Relaxed structures: amorphous Ge20Se59Te21

A learned potential made each cell by melting and quenching, and DFT then relaxed it at 0 K.

A cell of the glass, with its volume free (Ge20Se59Te21), relaxed in r2SCAN+rVV10:
100
Lattice="14.7792 0 0 0 14.7792 0 0 0 14.7792" pbc="T T T"
Se 0.487 13.095 0.352
Te 2.607 14.468 0.418
Se 11.564 7.649 0.695
Ge 13.079 9.454 0.682
Se 5.193 5.699 0.793
Ge 5.742 7.993 0.881
Te 10.141 11.676 1.001
Se 14.471 2.593 1.124
Te 6.644 12.785 1.294
Se 11.023 2.369 1.529
Ge 9.167 3.803 1.53
Te 0.688 4.894 1.718
Ge 1.022 9.374 2.105
Se 7.072 2.835 2.269
Te 13.855 13.974 2.381
Se 2.61 11.107 2.529
Ge 6.125 4.964 2.848
Te 10.082 0.415 2.929
Se 13.647 9.808 2.966
Se 5.717 14.475 3.032
Se 2.218 7.557 3.095
Se 5.929 8.938 3.07
Se 9.781 5.145 3.373
Se 7.864 6.511 3.526
Se 10.802 11.969 3.491
Ge 3.689 9.328 3.676
Se 1.181 14.772 3.657
Te 2.84 2.939 3.843
Te 8.471 11.253 4.301
Se 4.434 4.864 4.535
Te 5.046 12.595 4.704
Se 9.82 1.518 5.148
Te 7.26 1.974 5.482
Te 0.488 5.256 5.58
Se 12.732 14.572 5.629
Se 13.978 7.486 5.722
Te 3.531 1.017 5.774
Ge 0.305 14.248 5.804
Se 3.754 10.006 5.958
Se 0.886 11.942 6.021
Te 8.923 9.247 6.152
Se 12.297 10.501 6.305
Se 13.548 3.741 6.553
Se 6.445 12.782 6.862
Te 5.429 8.413 7.096
Se 1.47 0.925 7.292
Te 7.17 4.609 7.256
Se 9.747 13.114 7.516
Ge 14.048 11.32 7.634
Ge 10.381 10.82 7.662
Ge 11.886 14.116 7.818
Se 7.555 2.135 8.017
Ge 13.869 7.638 8.081
Se 3.467 7.403 8.336
Te 3.93 3.645 8.387
Se 11.552 7.2 8.476
Te 5.024 13.971 8.649
Se 11.59 1.477 8.814
Se 3.075 12.347 8.916
Se 0.033 9.602 9.059
Se 13.511 13.065 9.145
Te 13.918 3.97 9.171
Se 0.522 6.062 9.178
Se 7.08 6.11 9.375
Se 10.449 10.592 10.025
Ge 5.26 4.843 10.277
Se 2.54 2.787 10.356
Se 8.198 0.011 10.54
Ge 4.023 8.115 10.525
Ge 11.293 8.418 10.468
Se 9.658 3.888 10.593
Se 6.058 9.324 10.636
Ge 10.068 1.539 10.682
Se 1.304 14.722 11.141
Ge 2.942 11.645 11.197
Te 4.327 1.342 11.539
Se 6.231 3.101 11.601
Se 2.317 9.376 11.583
Se 4.06 6.158 11.855
Se 9.781 7.316 11.938
Se 13.219 8.425 11.889
Se 0.824 12.471 11.893
Se 14.71 1.236 12.512
Te 8.789 13.343 12.527
Se 4.718 12.4 12.587
Ge 10.493 3.762 12.812
Ge 5.593 10.206 12.802
Se 10.857 1.41 12.944
Se 12.585 4.783 13.182
Ge 11.789 7.031 13.191
Se 7.723 10.416 13.868
Se 2.985 3.502 13.979
Se 8.699 4.661 14.132
Se 1.556 5.381 14.183
Se 4.135 9.006 14.268
Ge 1.361 1.81 14.374
Te 7.558 0.117 14.468
Se 12.341 11.493 14.493
Se 0.468 8.992 14.6
Se 7.867 8.189 14.656

A cell of the glass, with its volume free (Ge20Se59Te21), relaxed in r2SCAN+rVV10:
100
Lattice="14.7208 0 0 0 14.7208 0 0 0 14.7208" pbc="T T T"
Se 2.938 3.436 0.022
Se 2.364 14.684 0
Te 8.095 6.14 0.087
Se 10.997 2.995 0.846
Ge 0.031 8.148 0.802
Se 8.095 8.562 0.775
Se 6.018 12.072 0.872
Ge 2.054 12.54 0.94
Se 11.775 14.176 0.923
Se 5.911 0.772 1.004
Se 6.567 3.005 1.261
Se 13.088 6.523 1.369
Se 14.569 12.317 1.744
Se 4.368 8.819 1.773
Te 2.888 5.107 1.899
Ge 11.014 1.167 2.374
Ge 6.578 8.512 2.634
Se 1.051 8.766 2.854
Se 12.068 10.032 2.906
Se 3.232 12.381 3.002
Se 8.856 0.622 3.172
Se 8.627 11.493 3.224
Se 14.64 4.577 3.296
Se 6.151 6.382 3.549
Se 3.382 3.319 3.756
Se 9.98 7.225 3.771
Ge 0.973 12.697 3.784
Se 12.463 1.551 4.245
Ge 13.958 9.477 4.223
Te 12.368 4.095 4.33
Se 7.111 10.104 4.336
Ge 10.651 11.109 4.481
Se 0.81 0.258 4.558
Se 8.553 3.801 4.719
Ge 8.171 6.113 4.865
Se 11.594 13.214 5.016
Ge 9.601 14.506 5.259
Te 1.478 3.993 5.371
Se 0.207 11.257 5.504
Te 3.211 0.218 5.559
Te 6.278 3.082 5.745
Se 13.395 7.69 5.692
Ge 11.019 7.859 5.832
Se 7.612 13.65 6.232
Te 4.761 7.096 6.45
Se 10.364 10.033 6.542
Se 10.223 1.327 6.933
Se 4.55 10.396 6.896
Se 3.402 2.284 6.967
Te 7.575 7.007 7.19
Se 2.503 13.403 7.512
Se 10.424 6.453 7.565
Te 12.709 4.312 7.657
Te 14.401 2.015 7.847
Ge 8.151 0.629 7.853
Se 1.059 8.829 7.896
Se 4.634 12.561 7.949
Se 6.846 2.573 8.194
Ge 3.283 9.341 8.645
Se 13.664 12.144 8.812
Se 4.436 7.309 9.028
Se 6.895 10.539 9.53
Te 10.285 12.929 9.499
Se 12.819 0.878 9.589
Te 2.166 3.636 9.565
Te 14.225 9.796 9.644
Se 8.327 14.472 10.047
Se 10.045 4.026 10.063
Se 10.347 9.155 10.327
Te 12.662 5.099 10.373
Te 0.799 5.967 10.396
Ge 14.201 13.845 10.426
Te 8.215 5.824 10.647
Se 2.955 10.635 10.585
Te 4.574 4.54 10.73
Ge 8.936 11.039 10.673
Se 1.645 14.67 10.966
Ge 5.235 10.929 11.193
Se 9.455 7.611 11.932
Se 5.244 13.162 11.974
Se 5.286 2.48 12.108
Se 10.566 0.864 12.31
Te 9.283 3.055 12.33
Se 13.586 13.183 12.659
Se 5.749 9.299 12.845
Te 0.274 5.419 13.024
Se 8.894 11.587 13.016
Ge 0.599 0.063 13.118
Ge 6.974 12.882 13.549
Se 14.185 2.092 13.694
Se 5.767 5.999 13.67
Se 13.844 9.74 13.964
Se 2.491 10.863 14.044
Ge 5.209 3.723 14.149
Ge 11.983 1.301 14.174
Se 11.624 6.81 14.238
Te 2.046 7.184 14.157
Se 7.787 0.25 14.309
Te 11.354 9.316 14.295
Ge 4.707 10.31 14.708

A cell of the glass, with its volume free (Ge20Se59Te21), relaxed in r2SCAN+rVV10:
100
Lattice="14.7438 0 0 0 14.7438 0 0 0 14.7438" pbc="T T T"
Se 3.337 0.72 0.349
Se 10.413 3.835 0.294
Ge 6.257 7.52 0.344
Ge 1.867 13.602 0.339
Ge 8.641 14.076 0.344
Ge 12.583 4.854 0.59
Ge 6.684 11.077 0.622
Se 2.669 7.008 0.743
Se 11.01 10.235 1.374
Se 5.313 12.782 1.448
Se 4.423 3.572 1.683
Ge 9.175 8.823 1.758
Te 2.564 9.399 1.794
Se 9.115 4.475 2.104
Ge 11.05 14.716 2.185
Ge 3.965 5.786 2.371
Te 14.411 7.735 2.372
Se 1.382 12.598 2.424
Se 5.866 7.193 2.698
Se 7.42 10.17 2.66
Se 8.796 14.162 2.722
Se 13.144 5.474 2.798
Se 12.674 13.102 2.795
Se 1.126 1.757 2.905
Se 12.066 1.919 3.081
Ge 3.063 3.015 3.586
Se 9.98 7.633 3.635
Ge 11.209 9.683 3.71
Ge 10.231 3.215 3.808
Ge 1.782 14.424 3.896
Se 4.12 14.461 4.235
Se 2.653 5.255 4.296
Te 13.668 9.458 4.403
Te 2.403 8.821 4.51
Se 10.058 11.252 5.098
Te 12.065 12.828 5.247
Se 8.836 1.938 5.275
Se 4.053 1.822 5.431
Se 11.247 4.606 5.454
Te 6.972 5.098 5.529
Te 4.256 10.62 5.49
Se 0.476 13.882 5.766
Se 14.56 6.357 6.033
Te 14.677 3.771 6.172
Se 5.672 7.094 6.267
Te 7.465 8.977 6.62
Ge 10.368 2.909 6.848
Se 9.487 7.567 6.953
Se 0.561 10.564 7.422
Ge 2.771 11.507 7.485
Se 12.091 1.454 7.604
Te 2.532 14.346 7.614
Se 3.807 3.68 7.681
Se 7.125 3.86 7.765
Se 8.554 14.434 7.829
Se 13.691 7.143 8.074
Se 2.894 7.507 8.197
Te 1.412 3.297 8.402
Se 9.28 3.932 8.713
Ge 0.808 8.506 8.677
Ge 10.652 0.053 8.886
Te 4.857 1.288 8.858
Te 7.776 12.387 9.227
Se 11.836 12.778 9.222
Te 9.752 7.202 9.509
Se 4.044 11.152 9.472
Te 0.563 14.563 9.627
Ge 3.974 8.819 9.873
Se 9.542 9.703 9.956
Se 6.075 7.822 10.365
Se 0.392 12.101 10.397
Se 13.356 3.407 10.735
Te 6.502 14.404 10.73
Te 5.947 3.657 10.827
Se 0.538 8.95 11.036
Se 10.36 1.095 11.061
Te 7.355 9.781 11.381
Se 12.653 1.308 11.559
Te 2.207 2.592 11.685
Te 11.309 12.701 11.781
Se 2.689 8.433 11.859
Se 1.662 5.079 12.148
Se 12.01 10.269 12.188
Se 4.786 13.151 12.186
Se 4.506 2.484 12.667
Ge 14.201 4.488 12.752
Ge 0.405 12.172 12.769
Te 7.433 4.752 12.879
Se 13.034 6.407 13.563
Se 5.267 5.835 13.782
Se 13.782 10.497 13.766
Se 2.522 11.689 13.82
Se 14.681 14.246 13.84
Se 8.39 11.965 13.97
Se 5.366 9.53 14.133
Se 7.084 0.944 14.283
Ge 5.212 14.225 14.304
Se 10.827 0.064 14.551
Se 14.007 3.063 14.62
Se 8.592 7.53 14.617

A cell of the glass, with its volume free (Ge20Se59Te21), relaxed in r2SCAN+rVV10:
100
Lattice="14.7828 0 0 0 14.7828 0 0 0 14.7828" pbc="T T T"
Ge 7.495 7.365 0.059
Se 7.655 14.008 0.161
Se 11.129 1.042 0.379
Se 1.693 9.292 0.501
Se 14.016 3.051 0.681
Se 2.383 2.319 0.841
Se 6.1 9.144 0.802
Se 7.693 2.974 0.934
Se 12.226 9.202 0.854
Ge 10.912 11.165 0.895
Ge 2.872 4.662 1.145
Ge 9.482 4.481 1.228
Ge 14.061 5.362 1.198
Se 12.349 12.915 1.627
Se 5.039 5.152 1.943
Te 4.087 0.829 2.003
Se 8.355 6.409 2.056
Se 9.021 10.918 2.302
Ge 8.336 13.187 2.285
Se 1.255 5.841 2.44
Se 10.938 3.824 2.998
Te 12.236 5.986 3.01
Se 13.125 9.337 3.028
Se 1.069 12.151 3.14
Ge 13.508 11.69 3.296
Se 13.99 0.72 3.44
Se 6.299 13.205 3.545
Se 10.029 14.42 3.451
Te 4.949 8.527 4.014
Se 5.07 4.279 4.088
Se 3.104 0.583 4.343
Se 8.632 1.372 4.283
Ge 1.008 14.245 4.311
Se 10.158 7.998 4.897
Ge 7.257 14.525 5.272
Se 12.525 12.247 5.387
Te 3.971 6.398 5.485
Se 0.851 9.975 5.616
Te 12.949 1.541 5.675
Te 0.168 3.51 5.717
Te 7.915 7.317 5.807
Se 6.517 9.494 5.776
Se 8.242 3.844 6.395
Te 13.378 5.725 6.387
Te 3.907 11.592 6.383
Se 8.685 12.985 6.49
Ge 14.528 11.893 6.626
Se 5.675 0.71 6.672
Se 10.582 4.477 6.737
Se 0.921 13.95 6.684
Te 11.708 8.555 6.981
Se 0.616 8.378 7.34
Te 10.156 0.716 7.497
Ge 3.065 8.129 7.572
Ge 5.214 13.389 7.696
Se 11.617 2.847 8.166
Te 3.329 4.299 8.238
Te 6.676 4.621 8.246
Se 7.362 12.587 8.414
Se 3.678 10.283 8.583
Te 9.435 7.129 8.699
Te 0.903 3.017 8.769
Se 14.09 11.445 8.912
Se 14.021 5.684 8.969
Te 11.54 11.715 8.996
Se 3.325 6.559 9.46
Se 6.629 2.39 9.57
Te 13.172 8.072 9.617
Se 3.952 13.894 9.608
Te 7.246 8.554 9.846
Te 10.815 14.199 9.852
Se 14.764 14.461 10.422
Se 8.425 10.608 10.665
Se 10.932 7.599 10.758
Te 6.003 14.324 11.144
Se 1.61 3.057 11.386
Se 12.559 2.628 11.768
Ge 7.041 3.101 11.809
Se 7.794 5.36 11.79
Se 1.625 8.509 11.771
Ge 14.711 1.545 11.935
Se 8.731 1.463 12.242
Ge 0.448 13.281 12.421
Se 2.621 12.286 12.658
Se 13.939 11.343 12.869
Ge 8.619 10.242 13.024
Te 4.465 0.58 13.143
Se 5.033 3.1 13.055
Se 6.147 6.224 13.225
Ge 1.311 10.384 13.198
Se 10.372 11.801 13.454
Se 6.323 10.463 13.64
Se 2.911 5.645 13.749
Se 9.435 8.161 13.731
Se 13.9 6.592 13.935
Ge 1.351 7.399 13.867
Se 0.147 0.281 13.959
Se 10.748 4.89 14.028
Ge 12.089 2.93 14.056
Ge 8.852 1.248 14.6

A cell of the glass, with its volume free (Ge20Se59Te21), relaxed in r2SCAN+rVV10:
100
Lattice="14.5267 0 0 0 14.5267 0 0 0 14.5267" pbc="T T T"
Ge 4.425 11 0.22
Se 10.562 5.879 0.293
Te 13.429 7.174 0.291
Ge 0.647 10.639 0.259
Se 4.273 5.538 0.383
Ge 9.986 8.184 0.455
Se 6.494 0.037 0.666
Ge 0.54 5.161 0.817
Se 1.087 8.445 0.957
Se 13.973 3.049 1.068
Ge 11.345 10.833 1.119
Se 2.437 11.993 1.117
Se 7.21 3.487 1.338
Se 9.92 12.723 1.338
Te 3.123 2.44 1.45
Se 13.506 11.748 1.569
Se 7.048 7.109 1.772
Se 6.197 11.07 1.832
Ge 5.672 1.806 2.027
Ge 3.649 6.253 2.545
Se 10.539 9.104 2.559
Ge 6.02 8.968 2.91
Se 1.429 5.529 3.024
Se 12.568 0.401 3.127
Se 1.949 0.741 3.082
Se 3.69 8.591 3.073
Ge 10.638 13.541 3.466
Se 10.615 3.707 3.615
Te 3.96 13.784 3.557
Se 8.625 0.171 3.885
Se 5.256 5.136 3.921
Se 0.506 8.637 4.193
Se 5.465 1.171 4.321
Se 0.577 10.985 4.393
Ge 11.967 2.125 4.663
Se 9.281 6.829 4.882
Se 11.208 11.712 4.901
Se 7.173 9.184 5.001
Se 13.903 3.383 5.067
Te 6.988 11.723 5.429
Ge 9.671 4.657 5.601
Te 0.062 14.011 5.742
Se 11.677 7.598 5.756
Ge 8.801 1.205 6.041
Se 7.688 3.317 5.955
Te 4.411 6.113 6.12
Se 2.823 2.258 6.315
Se 3.871 9.859 6.398
Ge 1.774 10.998 6.453
Ge 0.525 1.947 6.569
Te 14.359 7.772 6.627
Se 11.084 1.207 6.685
Te 9.422 11.87 6.707
Se 2.016 13.21 7.282
Se 10.736 4.551 7.744
Se 7.622 14.501 7.723
Te 7.157 6.879 7.878
Ge 10.993 6.916 7.95
Se 0.23 9.937 7.919
Te 3.203 4.15 8.051
Te 4.966 11.421 8.113
Se 5.847 1.643 8.262
Se 14.208 2.465 8.743
Se 9.213 8.179 8.806
Se 12.815 7.703 9.284
Se 13.46 12.562 9.513
Te 3.852 6.937 9.708
Te 4.418 0.273 9.796
Te 7.158 4.907 9.792
Se 11.329 11.585 9.8
Se 1.686 2.795 9.998
Se 3.319 10.922 10.08
Te 7.613 11.856 10.19
Se 10.955 0.859 10.295
Se 1.584 7.292 10.686
Se 6.993 9.534 11.029
Te 0.1 5.178 11.213
Se 1.157 14.393 11.254
Ge 10.75 13.272 11.376
Se 10.978 4.247 11.462
Se 13.011 7.185 11.7
Te 5.601 6.087 11.758
Ge 4.883 10.376 11.767
Ge 14.162 12.641 11.79
Te 4.259 2.099 12.037
Se 7.526 2.172 11.963
Ge 9.931 2.178 11.963
Se 8.632 12.848 12.335
Se 0.465 10.509 12.432
Te 9.26 5.783 12.529
Se 5.193 12.408 12.982
Se 12.309 13.181 13.169
Te 14.397 1.894 13.363
Se 4.028 9.005 13.54
Se 11.132 9.739 13.549
Te 2.38 0.633 13.56
Se 2.191 5.199 13.625
Se 10.201 1.513 14.249
Ge 7.847 1.798 14.301
Se 7.695 8.249 14.333

A cell of the glass, with its volume free (Ge20Se59Te21), relaxed in r2SCAN+rVV10:
100
Lattice="14.6991 0 0 0 14.6991 0 0 0 14.6991" pbc="T T T"
Se 2.032 6.72 0.153
Se 9.492 3.478 0.536
Te 10.176 8.21 0.574
Se 14.515 13.764 0.59
Se 7.764 14.514 0.557
Te 3.543 13.547 1.025
Te 13.289 8.633 1.084
Ge 12.247 14.349 1.063
Ge 5.861 4.092 1.852
Ge 14.531 2.119 2.092
Te 13.809 11.083 2.161
Te 11.194 12.249 2.22
Se 0.059 4.497 2.34
Se 3.545 4.459 2.328
Se 12.218 1.619 2.433
Te 4.451 8.432 2.393
Se 2.356 9.878 2.454
Se 8.862 14.046 2.623
Se 6.541 2.101 2.987
Se 7.275 5.667 2.965
Te 8.108 9.884 3.18
Te 11.739 5.647 3.419
Se 13.373 7.56 3.456
Se 1.315 1.031 3.625
Se 3.744 6.35 3.745
Te 7.127 12.374 3.66
Ge 7.405 3.773 4.429
Ge 2.472 10.263 4.813
Te 0.612 4.643 4.887
Se 13.094 13.913 5.02
Se 9.615 3.617 5.257
Te 9.744 6.222 5.336
Se 9.524 9.381 5.314
Ge 14.542 1.049 5.472
Se 4.745 10.641 5.534
Se 1.527 12.321 5.529
Se 13.404 3.165 5.655
Te 3.569 3.744 5.66
Se 4.813 14.611 5.758
Se 1.709 8.316 6.033
Ge 3.729 12.646 6.404
Se 6.128 3.954 6.459
Se 9.945 12.935 6.64
Te 6.772 6.887 6.679
Se 12.423 7.772 6.958
Se 7.987 9.259 7.058
Ge 12.062 13.848 7.122
Se 0.985 0.703 7.541
Te 14.56 9.171 7.558
Se 11.734 1.39 7.797
Se 2.885 3.939 8.1
Se 7.9 1.266 8.171
Te 5.322 1.09 8.265
Se 7.013 12.084 8.318
Ge 8.707 13.732 8.507
Se 13.309 12.624 8.746
Se 3.211 12.677 8.732
Ge 13.902 1.682 8.777
Te 3.035 6.43 8.781
Se 14.127 4.029 9.104
Te 11.389 7.168 9.203
Te 5.704 6.718 9.253
Te 10.962 4.382 9.424
Ge 5.365 13.364 9.388
Se 10.248 10.232 9.845
Se 8.44 4.69 9.891
Se 2.439 9.519 9.918
Ge 11.52 12.217 10.238
Se 9.954 13.99 10.506
Se 4.106 1.987 10.69
Se 13.951 0.957 11.021
Se 4.396 10.226 11.058
Ge 14.059 3.314 11.401
Se 6.031 13.516 11.621
Se 14.498 7.248 11.656
Se 8.285 5.788 11.983
Ge 1.788 8.483 11.965
Se 2.263 13.476 12.078
Ge 4.162 0.209 12.204
Se 8.233 1.899 12.212
Ge 10.627 10.161 12.221
Se 12.509 11.648 12.308
Se 1.401 3.834 12.448
Se 12.162 4.427 12.355
Ge 3.287 11.457 12.823
Te 3.691 7.013 12.946
Se 11.094 7.944 12.915
Te 7.149 9.374 12.899
Ge 7.967 3.918 13.441
Ge 0.406 5.756 13.437
Se 8.829 11.16 13.446
Se 1.354 10.258 13.494
Se 11.345 0.264 13.645
Ge 9.327 1.31 14.236
Se 5.703 4.138 14.198
Se 4.501 0.867 14.487
Se 13.151 4.974 14.532
Se 4.877 11.693 14.607
Se 0.442 1.301 14.659
Se 7.706 7.544 14.684
